Relaxed structures: ScZr on amorphous Al2O3

The learned potential PET-MAD made the oxide and the electrode by melting and quenching. DFT then relaxed the atoms toward forces of 0.1 eV/Å.

A periodic stack of oxide and electrode (Al58O87Sc25Zr25), relaxed in r2SCAN:
195
Lattice="10.5 0 0 0 10.5 0 0 0 26.2934" pbc="T T T"
O 7.806 8.369 0.231
O 10.313 10.013 0.209
Al 10.227 3.281 0.619
O 7.317 5.588 0.702
O 2.018 5.868 0.728
Al 0.379 6.269 0.957
O 4.613 1.652 1.317
O 9.391 1.829 1.344
O 1.504 3.09 1.325
O 4.32 4.502 1.253
O 6.826 3.21 1.457
O 6.95 0.141 1.623
O 2.619 9.38 1.623
O 10.107 4.821 1.69
Al 5.185 10.328 1.655
Al 10.198 0.293 1.794
Al 7.68 1.721 1.812
Al 7.518 8.901 1.938
Al 5.165 3.153 2.075
Al 2.995 5.356 2.059
O 5.754 8.543 2.052
O 0.411 7.523 2.284
O 1.135 0.882 2.528
Al 7.307 5.715 2.482
Al 2.015 8.152 2.7
O 3.287 6.963 2.834
O 8.135 7.325 2.772
O 9.039 9.771 2.806
Al 1.64 2.665 3.076
Al 2.631 0.162 3.213
O 5.778 5.897 3.24
Al 4.986 7.418 3.167
O 4.411 10.437 3.267
O 2.439 4.414 3.497
O 8.097 4.462 3.472
Al 9.834 4.53 3.452
O 7.891 1.753 3.576
Al 9.671 7.496 3.613
O 5.544 3.183 3.788
O 0.169 3.087 3.987
O 2.696 1.709 4.146
O 1.813 9.276 4.09
Al 8.35 0.203 4.296
O 10.117 5.947 4.384
Al 7.405 3.192 4.548
O 4.948 8.278 4.702
Al 5.165 10.039 4.833
O 6.883 10.192 5
O 9.939 0.432 5.106
Al 5.062 4.252 5.105
O 10.023 8.203 5.196
Al 2.615 4.889 5.258
O 4.184 5.786 5.397
Al 0.6 9.577 5.402
Al 10.29 2.155 5.505
O 8.731 2.862 5.803
O 3.608 3.499 5.881
O 6.547 4.035 5.922
O 3.931 0.181 5.975
Al 3.023 1.803 5.955
Al 4.811 7.269 6.101
O 1.51 5.785 6.221
Al 10.348 6.544 6.188
O 1.275 2.075 6.417
O 8.902 5.703 7.001
O 1.344 9.693 6.976
O 6.231 7.311 7.077
O 3.658 8.039 7.194
Sc 7.897 3.851 7.437
Al 3.141 9.829 7.5
Al 7.822 7.076 7.849
Sc 2.238 6.703 8.08
Sc 1.349 1.697 8.481
Sc 0.11 8.922 8.6
Sc 7.679 0.122 8.673
Sc 4.37 3.997 8.826
Sc 5.229 7.935 8.895
Sc 9.913 5.725 9.043
Zr 4.182 1.145 9.646
Zr 9.584 2.545 10.246
Zr 6.769 2.524 10.319
Zr 1.718 4.22 10.547
Zr 6.684 5.383 10.513
Sc 8.266 7.829 10.523
Sc 2.772 9.307 10.694
Zr 3.702 6.265 10.881
Sc 6.224 10.034 11.18
Zr 9.493 10.282 11.321
Zr 0.626 7.479 11.513
Zr 1.712 1.72 11.736
Zr 9.466 5.006 12.008
Zr 4.568 3.565 12.059
Sc 5.903 7.333 12.895
Zr 4.071 0.448 13.057
Sc 8.127 1.969 13.137
Zr 1.916 5.489 13.405
Sc 0.807 10.08 13.63
Zr 9.123 7.707 13.704
Zr 3.091 8.125 13.887
Sc 7.138 4.713 14.077
Zr 6.985 9.933 14.118
Sc 0.019 2.966 14.514
Zr 3.019 2.889 14.552
Zr 4.41 5.616 15.227
Zr 5.762 1.99 15.261
Zr 4.477 9.811 15.79
Zr 6.68 7.615 15.888
Zr 0.899 7.971 16.14
Zr 9.353 10.195 16.087
Zr 1.76 0.521 16.2
Sc 1.739 5.009 16.346
Sc 9.21 5.541 16.282
Zr 8.252 2.695 16.503
Sc 3.832 2.24 17.713
Sc 6.774 10.439 17.707
Sc 6.232 5.143 17.86
Sc 3.772 7.701 17.903
Al 8.757 7.964 17.914
Sc 0.488 2.707 17.976
Al 3.259 4.919 18.572
Sc 0.522 6.27 18.827
Sc 0.39 9.56 18.921
O 4.685 5.961 19.097
O 3.536 3.34 19.517
Al 8.5 4.285 19.566
O 9.614 7.921 19.588
O 6.495 0.027 19.755
O 6.914 5.048 19.823
O 3.868 8.556 19.836
O 0.671 2.7 20.051
O 8.511 2.533 20.214
O 1.247 7.197 20.533
Al 5.396 9.263 20.471
Al 2.291 2.94 20.68
Al 5.606 6.034 20.674
O 0.572 0.155 20.775
Al 7.29 1.313 20.757
O 9.743 5.358 20.842
Al 9.967 1.651 21.017
Al 2.866 7.641 20.993
O 6.114 7.738 21.096
Al 9.996 7.222 21.225
O 2.885 1.533 21.64
O 3.849 6.257 21.584
O 8.634 0.464 21.661
O 6.149 2.185 21.745
Al 1.885 0.096 21.935
O 1.935 4.273 21.889
O 4.932 10.272 21.854
Al 0.159 4.361 22.036
O 8.483 7.974 22.138
O 2.405 8.886 22.207
Al 4.556 1.682 22.319
O 6.343 5.512 22.338
O 10.263 2.683 22.463
Al 3.39 4.935 22.665
Al 6.866 7.193 22.716
O 4.448 3.537 22.758
Al 8.638 9.63 22.834
O 0.332 7.205 22.989
Al 6.237 3.864 23.055
O 7.738 3.005 23.531
Al 5.423 9.887 23.483
O 1.167 0.005 23.568
O 9.988 4.843 23.635
Al 1.244 8.658 23.603
O 5.363 8.124 23.706
O 7.16 10.214 23.713
O 4.7 0.948 23.996
Al 9.51 3.111 24.117
Al 9.609 6.476 24.134
O 9.735 9.095 24.168
Al 7.545 1.386 24.285
O 3.462 5.662 24.293
O 7.796 6.783 24.331
O 9.261 1.253 24.526
Al 4.05 7.324 24.653
O 5.983 4.374 24.928
O 2.604 8.44 24.945
Al 0.371 0.711 25.025
O 0.603 2.66 25.314
O 3.715 3.021 25.514
Al 4.855 1.515 25.73
O 6.614 1.871 25.669
Al 4.399 4.787 25.665
O 8.914 3.729 25.787
O 10.124 7.014 25.818
Al 9.387 8.676 25.819
O 2.06 0.723 25.89
O 5.08 6.694 25.931
Al 6.869 6.89 25.896
Al 2.19 2.471 26.118
Al 7.203 3.881 26.124
Al 2.898 9.719 26.213
O 4.612 10.147 26.211

A periodic stack of oxide and electrode (Al58O87Sc25Zr25), relaxed in r2SCAN:
195
Lattice="10.5 0 0 0 10.5 0 0 0 26.2158" pbc="T T T"
O 6.887 8.941 0.143
Al 8.791 9.052 0.102
Al 2.941 6.446 0.47
Al 0.407 1.065 0.615
O 6.353 3.801 0.627
O 9.107 5.054 0.611
O 4.16 1.808 0.776
Al 5.929 2.104 0.753
O 3.652 4.647 0.815
O 6.37 6.311 0.823
Al 3.608 0.096 1.015
Al 2.943 3.064 0.953
O 1.765 10.388 1.12
O 1.223 6.474 1.237
Al 7.468 5.048 1.407
Al 5.775 7.967 1.394
Al 1.208 8.437 1.395
O 9.873 8.63 1.514
O 4.096 7.198 1.743
Al 10.228 5.785 1.817
O 4.969 9.809 1.831
O 10.127 1.942 1.956
O 6.301 1.645 2.418
O 2.37 2.879 2.589
O 8.924 6.606 2.724
O 6.687 8.256 2.886
O 8.182 10.286 2.879
O 0.24 4.621 3.003
Al 6.335 10.296 2.959
O 7.284 4.521 3.077
O 1.927 8.256 3.097
Al 0.663 2.907 3.153
Al 8.806 8.523 3.175
Al 9.075 1.259 3.285
Al 3.359 7.151 3.358
Al 6.437 3.005 3.594
Al 3.121 3.873 3.886
O 2.762 5.575 3.862
Al 8.086 5.871 4.2
O 0.007 1.672 4.308
O 7.92 2.277 4.279
O 4.696 3.084 4.326
O 10.136 9.396 4.345
O 5.966 9.991 4.641
Al 0.783 5.288 4.702
O 4.336 7.821 4.693
Al 6.207 7.981 4.692
Al 1.152 8.575 4.665
O 1.54 3.594 4.835
O 8.201 7.741 4.753
O 6.429 6.063 5.005
O 9.47 5.189 5.158
O 0.948 6.967 5.42
Al 0.865 2.189 5.848
O 2.235 9.43 5.766
Al 9.679 10.174 5.936
Al 8.251 2.265 6.031
Al 4.319 2.461 6.092
O 8.123 0.488 6.186
O 2.677 1.734 6.223
Al 3.643 8.472 6.211
Al 6.252 10.338 6.389
O 6.617 8.482 6.483
O 9.853 2.938 6.555
O 7.419 3.746 6.627
Al 8.22 7.774 6.554
O 0.446 0.62 6.656
O 5.678 1.526 6.7
Al 6.26 5.322 6.678
O 4.765 4.039 6.803
Al 9.121 4.633 6.856
O 9.594 8.747 6.932
O 1.686 5.022 7.124
O 7.972 6.14 7.101
Al 2.093 0.202 7.224
O 4.598 9.618 7.166
Al 1.088 6.742 7.31
O 2.918 7.35 7.389
Sc 3.624 5.377 7.866
Sc 6.117 2.902 8.4
Zr 5.709 7.976 8.476
Sc 0.697 4.288 8.793
Sc 9.843 9.048 8.938
Zr 4.421 0.176 9.239
Sc 8.387 5.957 9.163
Sc 2.547 8.195 9.366
Sc 9.045 1.972 10.093
Zr 7.155 9.843 10.266
Zr 1.518 0.441 10.357
Zr 3.256 2.891 10.398
Sc 5.584 5.263 10.365
Sc 0.245 6.837 10.798
Zr 2.777 5.703 11.137
Zr 6.118 2.106 11.414
Sc 4.78 8.309 11.397
Zr 0.52 3.762 11.794
Zr 7.997 4.454 11.839
Zr 7.683 7.29 11.926
Sc 9.629 9.738 12.017
Zr 3.829 0.577 12.569
Sc 1.973 8.597 12.668
Zr 8.767 2.132 13.165
Sc 3.253 3.625 13.319
Sc 5.204 5.89 13.291
Zr 1.047 1.109 13.487
Sc 6.828 9.89 13.455
Sc 9.813 5.961 13.75
Sc 6.089 2.987 14.448
Zr 2.13 6.259 14.626
Sc 9.472 8.603 15.007
Zr 0.467 3.594 15.18
Zr 4.546 8.331 15.229
Zr 7.256 6.463 15.465
Zr 3.404 1.905 15.586
Zr 1.834 9.603 15.595
Zr 9.207 0.98 15.691
Zr 4.479 5.158 16.023
Zr 6.144 0.495 16.252
Zr 8.167 3.612 16.49
Al 1.123 1.471 17.046
Sc 9.899 6.175 17.054
Sc 2.426 7.353 17.586
Zr 5.155 2.794 17.822
Sc 1.871 4.188 17.813
Sc 7.211 8.644 17.802
Sc 3.739 10.253 17.844
Sc 10.169 9.68 17.908
Sc 6.469 5.536 18.373
O 0.989 6.106 18.641
Al 9.57 2.999 18.745
Zr 7.482 1.135 18.951
O 3.351 8.582 19.122
O 8.527 9.681 19.261
O 0.751 3.341 19.366
O 6.608 7.437 19.49
O 5.862 2.421 19.739
O 0.522 9.255 19.681
O 4.421 5.997 19.918
Al 4.828 7.725 19.902
Al 0.481 6.393 20.303
Al 2.1 9.049 20.336
O 9.422 7.197 20.514
Al 9.504 9.056 20.677
Al 7.64 7.201 20.969
O 1.817 7.415 21.023
Al 0.862 3.319 21.079
Al 3.891 4.84 21.085
O 4.937 8.852 21.183
O 7.2 0.867 21.255
O 2.617 3.506 21.331
Al 6.001 2.325 21.507
O 0.359 5.034 21.551
O 2.494 10.266 21.559
O 7.975 8.744 21.743
Al 8.701 1.895 21.833
O 7.01 5.898 21.831
O 0.051 1.937 21.96
O 4.941 3.778 22.079
O 4.651 1.259 22.249
O 10.376 9.618 22.179
Al 4.28 9.922 22.345
O 7.456 3.103 22.406
O 3.458 5.873 22.524
Al 7.265 10.107 22.52
Al 1.119 0.444 22.592
Al 3.535 2.588 22.629
Al 2.455 7.28 22.652
Al 7.25 4.756 23.077
Al 0.004 5.55 23.208
O 8.408 0.685 23.402
O 2.102 1.744 23.393
O 0.817 7.121 23.439
O 3.337 8.617 23.384
O 5.866 9.815 23.543
Al 10.447 8.725 23.735
Al 4.321 5.1 23.828
O 8.863 5.203 23.829
O 3.406 3.618 24.198
O 1.178 9.942 24.251
O 5.994 4.879 24.385
Al 1.764 3.038 24.546
O 0.65 4.422 24.466
O 9.215 8.331 24.829
Al 2.675 9.23 24.885
Al 8.37 1.233 25.06
O 4.036 6.198 25.247
O 9.118 2.709 25.297
Al 9.488 4.328 25.258
Al 5.862 9.994 25.281
O 4.084 10.063 25.578
O 6.659 1.078 25.705
O 9.428 0.246 26.131
Al 5.312 5.162 26.134
O 1.549 2.412 26.191
O 2.274 8.122 26.159

A periodic stack of oxide and electrode (Al58O87Sc25Zr25), relaxed in r2SCAN:
195
Lattice="10.5 0 0 0 10.5 0 0 0 26.9359" pbc="T T T"
O 4.965 2.197 0.117
O 7.067 4.003 0.25
O 10.445 7.316 0.321
Al 5.368 3.921 0.443
Al 6.018 8.322 0.646
O 6.068 10.072 0.649
O 0.602 1.561 0.852
Al 2.601 5.308 0.904
O 7.812 7.97 0.869
Al 0.781 3.334 1.044
O 4.159 8.291 1.112
Al 5.957 1.15 1.271
O 0.866 9.462 1.486
Al 8.068 3.571 1.592
O 2.429 3.652 1.691
O 7.611 1.782 1.809
O 9.825 3.835 1.953
O 1.9 6.45 2.112
Al 0.573 7.709 2.117
O 4.986 4.125 2.197
Al 1.004 0.555 2.318
O 6.076 7.108 2.403
O 4.952 1.506 2.71
Al 7.939 7.657 2.665
Al 3.622 2.897 2.784
O 7.721 4.85 2.785
O 9.57 6.839 2.758
Al 4.425 7.82 2.793
O 2.526 1.133 2.928
Al 8.399 0.684 2.996
Al 6.022 5.316 2.987
O 7.884 9.461 3.118
O 10.125 0.775 3.337
Al 9.657 5.092 3.416
Al 3.954 0.403 3.655
O 3.871 6.473 3.755
O 4.462 9.206 3.924
Al 2.038 6.337 4.013
O 1.173 7.956 3.992
O 0.899 4.924 4.092
O 3.251 3.512 4.438
O 8.079 1.253 4.604
O 7.68 7.404 4.573
O 5.935 5.266 4.718
Al 7.889 9.121 4.899
O 8.941 4.918 5.116
Al 9.934 0.921 5.284
O 3.963 1.026 5.271
Al 1.531 3.693 5.387
Al 7.471 5.85 5.401
Al 0.62 8.867 5.432
O 9.486 9.505 5.373
O 1.184 0.067 5.498
O 0.02 2.662 5.458
Al 4.412 5.949 5.527
Al 4.974 9.015 5.727
Al 4.154 2.763 5.842
O 2.623 6.19 5.799
O 6.542 9.912 5.786
Al 7.178 1.142 6.107
O 5.96 2.464 6.151
O 5.279 7.361 6.259
Al 2.619 0.527 6.424
Al 9.626 3.895 6.499
O 2.51 2.534 6.64
O 4.513 4.481 6.74
O 3.615 9.489 6.701
O 0.773 4.735 6.831
O 8.781 1.021 6.939
O 0.858 8.025 6.976
O 7.139 5.476 7.097
Al 6.19 3.865 7.289
Al 1.583 6.395 7.284
Sc 6.35 7.024 8.224
Sc 4.017 9.724 8.65
Zr 9.396 1.474 8.841
Zr 2.253 1.984 8.78
Sc 3.927 4.966 8.817
Sc 0.836 9.056 8.858
Zr 0.583 4.219 9.076
Zr 8.093 4.274 9.149
Sc 5.545 2.196 9.841
Zr 7.176 9.696 10.006
Sc 9.06 7.141 10.42
Zr 1.762 6.371 10.756
Sc 4.737 7.851 10.881
Zr 2.84 0.569 11.031
Zr 6.414 5.284 11.112
Zr 3.158 3.66 11.329
Zr 7.892 1.898 11.629
Sc 0.482 2.08 11.729
Zr 9.709 9.864 11.769
Zr 9.577 4.633 11.898
Zr 5.365 0.12 12.35
Zr 2.243 8.839 12.57
Sc 7.193 8.252 12.841
Sc 5.667 3.2 13.29
Zr 4.086 6.184 13.309
Sc 10.281 7.195 13.396
Sc 2.646 1.127 13.996
Zr 1.788 4.303 14.038
Sc 7.535 5.499 14.145
Sc 9.361 2.607 14.313
Zr 7.178 0.408 14.826
Zr 10.383 10.04 14.814
Zr 4.824 8.912 14.981
Sc 2.132 7.692 15.512
Sc 4.232 2.774 16.005
Sc 10.03 5.313 16.017
Zr 5.446 5.766 16.163
Sc 7.941 8.269 16.213
Zr 1.151 2.567 16.347
Zr 7.409 3.408 16.524
Zr 2.569 5.22 17.025
Sc 2.346 10.426 16.965
Zr 9.126 0.808 17.079
Sc 6.153 0.067 17.784
Sc 4.257 7.509 18.121
Zr 7.902 5.826 18.232
Sc 0.176 7.621 18.159
Sc 5.131 4.171 18.757
Al 7.789 2.839 19.146
Sc 10.458 4.167 19.09
Al 2.34 6.332 20.022
Sc 6.859 7.895 19.988
O 1.227 7.848 20.088
O 4.746 7.801 20.108
O 5.947 10.094 20.15
O 6.173 2.641 20.214
O 9.284 2.882 20.178
O 1.316 4.909 20.482
Al 9.247 6.74 20.701
Al 6.651 1.025 20.91
O 7.618 5.992 20.944
O 2.993 10.158 20.858
O 1.257 2.206 20.967
Al 4.569 9.287 21.009
Al 1.425 9.264 21.08
O 0.095 10.419 21.091
O 8.488 8.387 21.167
Al 10.038 1.726 21.278
O 3.609 2.765 21.358
O 8.291 0.828 21.53
Al 2.061 3.709 21.462
Al 2.648 1.254 21.561
O 5.199 5.004 21.785
Al 5.3 3.162 21.887
O 2.801 6.512 21.922
Al 9.108 9.805 21.859
O 5.583 1.2 22.314
O 10.159 6.574 22.273
Al 6.98 5.199 22.385
O 7.062 3.386 22.482
Al 4.506 6.467 22.655
O 4.708 8.631 22.663
Al 1.334 6.955 22.846
O 1.374 8.719 22.791
O 10.059 2.418 23.02
O 1.992 0.818 23.157
O 1.971 3.769 23.242
O 6.306 6.563 23.4
Al 8.457 2.997 23.486
O 9.527 9.867 23.579
O 8.538 4.79 23.742
O 4.917 3.193 23.84
Al 9.528 6.186 23.895
Al 5.866 1.717 23.979
Al 1.241 2.226 24.049
Al 0.874 10.004 24.022
Al 5.006 9.436 24.232
Al 3.419 3.973 24.314
O 3.842 5.747 24.252
O 7.626 1.577 24.441
O 0.716 6.329 24.457
O 6.832 9.261 24.534
O 4.773 0.597 24.813
Al 6.939 7.453 24.76
Al 8.332 10.401 24.805
O 0.478 1.024 25.11
O 8.668 7.263 25.074
O 2.693 2.655 25.317
O 4.011 8.444 25.268
O 1.272 9.143 25.577
Al 4.195 6.627 25.785
Al 3.7 1.376 26.055
Al 0.939 6.39 26.185
O 5.918 7.125 26.168
O 9.22 9.918 26.281
Al 0.692 0.087 26.631
O 2.56 6.931 26.579
Al 9.084 8.192 26.643
Al 2.862 8.853 26.595
O 2.762 0.141 26.833
O 4.136 5.063 26.814
O 1.105 4.752 26.86

A periodic stack of oxide and electrode (Al58O87Sc25Zr25), relaxed in r2SCAN:
195
Lattice="10.5 0 0 0 10.5 0 0 0 26.7467" pbc="T T T"
O 1.787 1.595 0.129
O 7.941 9.975 0.133
O 4.541 2.878 0.392
Al 3.631 1.369 0.546
Al 1.807 8.318 0.469
O 5.688 7.567 0.725
Al 9.851 9.917 0.673
O 5.131 0.148 0.842
Al 9.332 5.58 0.957
Al 2.034 5.655 0.965
Al 4.601 8.975 1.027
O 9.819 1.096 1.096
Al 6.055 3.354 1.109
O 8.656 3.903 1.078
Al 6.841 0.271 1.239
O 1.162 9.698 1.361
O 7.127 1.991 1.489
O 8.136 6.655 1.62
O 2.554 7.254 1.723
Al 1.139 1.248 1.819
O 0.382 5.475 1.753
Al 8.991 2.387 1.994
Al 6.427 6.455 1.983
O 9.574 8.784 1.974
O 5.666 4.822 2.124
O 2.977 1.435 2.342
O 2.622 4.63 2.361
O 0.278 2.839 2.515
O 6.974 9.716 2.704
O 4.212 9.084 2.756
Al 8.183 8.281 2.917
Al 4.13 4.882 3.194
Al 0.999 4.384 3.256
Al 3.15 7.757 3.255
Al 0.292 9.298 3.273
O 0.549 0.523 3.445
O 6.807 7.244 3.538
O 8.589 2.016 3.721
Al 5.484 9.895 3.732
O 4.351 6.566 3.768
O 5.399 1.14 3.966
Al 3.425 1.887 4.066
O 1.681 8.276 4.16
Al 10.484 2.122 4.255
O 9.328 8.699 4.297
O 4.284 3.605 4.385
O 1.81 2.871 4.508
Al 7.012 1.764 4.591
O 10.155 4.181 4.584
O 1.93 5.536 4.759
Al 5.842 7.164 5.029
O 5.278 8.914 5.213
O 3.018 0.798 5.502
O 6.663 3.271 5.466
Al 1.544 7.072 5.545
O 7.457 0.541 5.8
Al 2.105 4.077 5.791
O 10.493 1.332 5.874
Al 9.128 8.161 5.929
Al 5.088 4.119 6.024
O 10.332 6.85 6
Al 9.987 5.057 6.111
O 5.326 5.879 6.131
O 7.452 7.552 6.099
Sc 3.515 9.494 6.49
Al 9.01 0.798 6.661
Al 1.58 1.041 6.759
O 3.49 3.774 6.842
O 2.649 7.595 6.813
O 8.397 5.057 6.928
Al 7.473 3.536 7.04
O 0.885 4.466 7.041
O 9.114 9.542 7.06
Zr 6.643 9.413 7.211
O 8.587 2.3 7.518
O 5.865 3.642 7.776
Al 7.574 6.569 7.786
Sc 4.264 2.08 8.038
Zr 4.607 6.955 8.133
Sc 2.012 4.177 8.823
Al 4.474 9.877 8.988
Zr 2.02 8.103 9.138
Sc 9.533 9.194 9.104
Sc 9.51 2.595 9.331
Zr 1.817 0.773 9.534
Sc 5.911 4.293 9.82
Zr 6.873 8.036 9.944
Sc 9.167 5.785 10.421
Sc 6.737 0.751 10.498
Zr 3.655 6.191 10.896
Zr 3.875 2.113 11.114
Zr 9.703 0.787 11.483
Zr 0.808 3.552 11.613
Sc 4.31 9.302 11.682
Zr 1.153 6.678 12.137
Zr 8.122 3.287 12.175
Sc 1.477 9.565 12.154
Zr 6.42 6.506 12.297
Zr 9.082 8.377 12.298
Sc 4.729 4.325 13.115
Sc 5.787 1.528 13.577
Sc 2.002 1.732 13.586
Zr 8.989 5.808 13.739
Sc 6.554 9.193 13.903
Sc 3.86 7.216 13.988
Zr 9.098 0.667 14.309
Sc 1.835 4.921 14.516
Sc 0.746 8.174 14.896
Zr 3.642 10.07 14.947
Zr 10.109 3.268 14.953
Sc 7.094 3.747 15.51
Zr 6.539 6.64 15.474
Zr 3.972 3 15.721
Zr 0.956 0.474 16.326
Zr 8.486 9.225 16.443
Zr 5.897 0.853 16.663
Sc 9.861 5.917 16.837
Zr 3.735 5.964 17.086
Zr 8.909 1.841 17.204
Zr 5.274 8.573 17.202
Al 1.406 8.4 17.773
Sc 1.618 3.401 17.86
Sc 4.836 3.409 18.516
Sc 3.39 0.62 18.633
O 8.918 5.757 18.602
Sc 7.336 6.875 18.856
Sc 7.128 10.186 19.115
Al 9.511 4.166 19.168
O 3.106 2.616 19.335
Sc 0.385 0.292 19.408
O 0.8 4.559 19.373
O 0.659 8.729 19.468
Al 4.563 6.3 19.739
O 7.83 8.248 20.418
Al 1.999 5.358 20.499
O 2.412 0.471 20.561
O 8.541 0.456 20.597
O 6.359 6.008 20.646
O 0.434 1.941 20.741
O 8.564 3.924 20.772
Al 9.171 2.174 20.878
Al 2.208 2.308 20.869
Al 0.913 8.222 21.087
O 3.489 6.316 21.217
O 0.861 6.49 21.449
Al 8.621 9.447 21.503
O 2.107 3.959 21.649
Al 7.184 4.686 21.66
Al 6.866 7.411 21.819
O 2.386 8.759 21.842
O 10.264 9.21 22.065
O 6.111 3.452 22.218
Al 2.7 0.002 22.285
O 3.323 1.937 22.437
Al 3.597 7.626 22.442
O 5.299 7.995 22.364
O 9.125 2.126 22.679
O 7.419 9.023 22.701
O 7.665 6.076 22.82
Al 5.075 2.352 23.079
Al 0.665 6.043 23.149
O 4.142 10.096 23.189
Al 2.607 3.668 23.348
Al 5.835 9.595 23.273
O 6.331 1.022 23.534
O 9.921 4.861 23.529
Al 8.059 1.348 23.849
Al 10.04 3.15 23.81
O 2.169 5.399 23.834
O 10.225 7.398 23.878
Al 0.018 9.308 23.938
O 1.473 10.436 23.918
O 1.241 2.711 24.202
O 3.14 7.848 24.189
O 8.896 10.325 24.196
O 4.181 3.44 24.26
Al 8.799 6.301 24.277
Al 3.763 9.501 24.897
O 8.704 2.651 25.005
O 5.552 9.012 24.997
Al 1.901 1.282 25.131
O 4.862 6.071 25.222
Al 2.924 6.346 25.189
O 7.688 7.526 25.174
Al 8.376 9.135 25.435
O 3.557 0.735 25.465
Al 5.943 7.385 25.625
Al 4.606 4.269 25.809
O 10.189 9.122 25.841
O 9.01 5.42 25.891
Al 8.164 3.888 26.108
O 6.445 4.106 26.254
O 1.521 6.857 26.288
O 3.061 4.966 26.418
O 3.337 8.903 26.569
